Relaxed crystal structures

K2Ni2(TeO3)3 (R3m), relaxed in r2SCAN+U:
{"group": "R3m", "cell": {"a": 5.702, "c": 26.867}, "sites": [["K", "3a", 0, 0, 0.8197], ["K", "3a", 0, 0, 0.536], ["Ni", "3a", 0, 0, 0.0561], ["Ni", "3a", 0, 0, 0.9437], ["Te", "3a", 0, 0, 0.4007], ["Te", "3a", 0, 0, 0.2661], ["Te", "3a", 0, 0, 0.6948], ["O", "9b", 0.8388, 0.1612, -0.0013], ["O", "9b", 0.1678, 0.8322, 0.101], ["O", "9b", 0.1669, 0.8331, 0.8994]]}

K2Ni2(SeO3)3 (R3m), relaxed in r2SCAN+U:
{"group": "R3m", "cell": {"a": 5.47, "c": 26.362}, "sites": [["K", "3a", 0, 0, 0.818], ["K", "3a", 0, 0, 0.5398], ["Ni", "3a", 0, 0, 0.0594], ["Ni", "3a", 0, 0, 0.9484], ["Se", "3a", 0, 0, 0.4083], ["Se", "3a", 0, 0, 0.2668], ["Se", "3a", 0, 0, 0.6954], ["O", "9b", 0.832, 0.168, 0.0031], ["O", "9b", 0.174, 0.826, 0.1051], ["O", "9b", 0.1732, 0.8268, 0.9036]]}

Rb2Ni2(SeO3)3 (R3m), relaxed in r2SCAN+U:
{"group": "R3m", "cell": {"a": 5.499, "c": 27.362}, "sites": [["Rb", "3a", 0, 0, 0.8155], ["Rb", "3a", 0, 0, 0.538], ["Ni", "3a", 0, 0, 0.0554], ["Ni", "3a", 0, 0, 0.9488], ["Se", "3a", 0, 0, 0.404], ["Se", "3a", 0, 0, 0.2687], ["Se", "3a", 0, 0, 0.6928], ["O", "9b", 0.8316, 0.1684, 0.0016], ["O", "9b", 0.1742, 0.8258, 0.0994], ["O", "9b", 0.1742, 0.8258, 0.9063]]}

Rb2NiO3 (C2/m), relaxed in r2SCAN+U:
{"group": "C2/m", "cell": {"a": 11.548, "b": 5.99, "c": 8.146, "beta": 125.71}, "sites": [["Rb", "4i", 0.8086, 0, 0.1921], ["Rb", "4i", 0.5668, 0, 0.333], ["Ni", "4i", 0.1245, 0, 0.1909], ["O", "4i", 0.1182, 0, 0.3982], ["O", "4i", 0.2883, 0, 0.2276], ["O", "4g", 0, 0.2185, 0]]}

BaNiSi2O6 (I4/mmm), relaxed in r2SCAN+U:
{"group": "I4/mmm", "cell": {"a": 7.025, "c": 11.036}, "sites": [["Ba", "4d", 0, 0.5, 0.25], ["Ni", "4e", 0, 0, 0.3761], ["Si", "8h", 0.2292, 0.2292, 0], ["O", "8i", 0.2678, 0, 0], ["O", "16m", 0.1883, 0.1883, 0.3746]]}

Cs2Ni2(TeO3)3 (R3m), relaxed in r2SCAN+U:
{"group": "R3m", "cell": {"a": 5.759, "c": 29.167}, "sites": [["Cs", "3a", 0, 0, 0.8156], ["Cs", "3a", 0, 0, 0.5384], ["Ni", "3a", 0, 0, 0.0507], ["Ni", "3a", 0, 0, 0.9473], ["Te", "3a", 0, 0, 0.3957], ["Te", "3a", 0, 0, 0.2724], ["Te", "3a", 0, 0, 0.6917], ["O", "9b", 0.8382, 0.1618, -0.0017], ["O", "9b", 0.1675, 0.8325, 0.0923], ["O", "9b", 0.1687, 0.8313, 0.9079]]}

Cs2NiAuO4 (P-1), relaxed in r2SCAN+U:
{"group": "P-1", "cell": {"a": 7.789, "b": 7.774, "c": 6.744, "alpha": 104.95, "beta": 74.43, "gamma": 84.87}, "sites": [["Cs", "2i", 0.2778, 0.9654, 0.3786], ["Cs", "2i", 0.7839, 0.4752, 0.3787], ["Ni", "2i", 0.1172, 0.1175, 0.0021], ["Au", "2i", 0.3655, 0.3695, 0.0096], ["O", "2i", 0.955, 0.0507, 0.1946], ["O", "2i", 0.1809, 0.2839, 0.2131], ["O", "2i", 0.2818, 0.1854, 0.8066], ["O", "2i", 0.4511, 0.555, 0.2123]]}

Cs5Ni2Au3O10 (P1), relaxed in r2SCAN+U:
{"group": "P1", "cell": {"a": 9.057, "b": 9.342, "c": 6.825, "alpha": 106.79, "beta": 72.93, "gamma": 75.6}, "sites": [["Cs", "1a", 0.099, 0.415, 0.64], ["Cs", "1a", 0.526, 0.8399, 0.6476], ["Cs", "1a", 0.6358, 0.316, 0.378], ["Cs", "1a", 0.2454, 0.953, 0.3559], ["Cs", "1a", 0.0011, 0.7091, 0.3576], ["Ni", "1a", 0.073, 0.0627, -0.0144], ["Ni", "1a", 0.8853, 0.8804, -0.0044], ["Au", "1a", 0.2559, 0.2765, 0.0053], ["Au", "1a", 0.6755, 0.6927, 1.0141], ["Au", "1a", 0.46, 0.4902, 0.0148], ["O", "1a", 0.9586, -0.0118, 0.1792], ["O", "1a", 0.0223, 0.9341, 0.7898], ["O", "1a", 0.121, 0.1895, 0.1937], ["O", "1a", 0.8174, 0.7625, 0.8053], ["O", "1a", 0.193, 0.1366, 0.7895], ["O", "1a", 0.7479, 0.8343, 0.2141], ["O", "1a", 0.3207, 0.4174, 0.2261], ["O", "1a", 0.5996, 0.5607, 0.8025], ["O", "1a", 0.3807, 0.3637, 0.805], ["O", "1a", 0.5352, 0.622, 0.2274]]}

Rb5Ni2Au3O10 (P1), relaxed in r2SCAN+U:
{"group": "P1", "cell": {"a": 8.679, "b": 9.063, "c": 6.618, "alpha": 104.86, "beta": 74.89, "gamma": 70.08}, "sites": [["Rb", "1a", 0.099, 0.415, 0.635], ["Rb", "1a", 0.5281, 0.8404, 0.6439], ["Rb", "1a", 0.6204, 0.3362, 0.4097], ["Rb", "1a", 0.2168, 0.9656, 0.3922], ["Rb", "1a", -0.0061, 0.7419, 0.3987], ["Ni", "1a", 0.0628, 0.0749, 1.0019], ["Ni", "1a", 0.8757, 0.8907, 1.0117], ["Au", "1a", 0.2483, 0.2859, 0.0195], ["Au", "1a", 0.6679, 0.7011, 0.0291], ["Au", "1a", 0.4508, 0.5006, 0.0285], ["O", "1a", 0.9429, 1.0051, 0.2021], ["O", "1a", 0.0131, 0.945, 0.8032], ["O", "1a", 0.1093, 0.2029, 0.2137], ["O", "1a", 0.8157, 0.7651, 0.8145], ["O", "1a", 0.1899, 0.1419, 0.7988], ["O", "1a", 0.7387, 0.8436, 0.2331], ["O", "1a", 0.3085, 0.4308, 0.2454], ["O", "1a", 0.5941, 0.5678, 0.8119], ["O", "1a", 0.3769, 0.3692, 0.8126], ["O", "1a", 0.5205, 0.6369, 0.2485]]}

Cs3NiGeO5 (P-1), relaxed in r2SCAN+U:
{"group": "P-1", "cell": {"a": 7.115, "b": 6.714, "c": 11.519, "alpha": 105.69, "beta": 95.66, "gamma": 58.26}, "sites": [["Cs", "2i", 0.933, 0.8662, 0.3293], ["Cs", "2i", 0.6199, 0.5908, 0.391], ["Cs", "2i", 0.6165, 0.6398, 0.9285], ["Ni", "2i", 0.0918, 0.0544, 0.102], ["Ge", "2i", 0.2621, 0.1589, 0.3097], ["O", "2i", 0.8509, 0.206, 0.0147], ["O", "2i", 1.032, 0.3246, 0.2189], ["O", "2i", 0.3422, 0.8881, 0.1862], ["O", "2i", 0.443, 0.2618, 0.3287], ["O", "2i", 0.1717, 0.136, 0.4364]]}

Cs2TlNiO4 (P-1), relaxed in r2SCAN+U:
{"group": "P-1", "cell": {"a": 8.712, "b": 7.764, "c": 6.655, "alpha": 108, "beta": 78.32, "gamma": 89.54}, "sites": [["Cs", "2i", 0.2371, 0.9557, 0.3842], ["Cs", "2i", 0.8375, 0.471, 0.3071], ["Ni", "2i", 0.1137, 0.1201, 0.009], ["Tl", "2i", 0.3825, 0.3537, 0.0452], ["O", "2i", 0.9669, 0.0544, 0.1945], ["O", "2i", 0.1799, 0.289, 0.2379], ["O", "2i", 0.2529, 0.1839, 0.8136], ["O", "2i", 0.626, 0.3694, -0.003]]}

Cs2NiAuO4 (C2/m), relaxed in r2SCAN+U:
{"group": "C2/m", "cell": {"a": 12.423, "b": 5.244, "c": 11.484, "beta": 89.6}, "sites": [["Cs", "4i", 0.6887, 0, 0.1205], ["Cs", "4i", 0.6899, 0, 0.6304], ["Ni", "4i", 0.0011, 0, 0.1175], ["Au", "4i", 0.0049, 0, 0.3676], ["O", "4i", 0.0972, 0, 0.0027], ["O", "4i", 0.1067, 0, 0.2324], ["O", "4i", 0.9034, 0, 0.2336], ["O", "4i", 0.1063, 0, 0.5033]]}
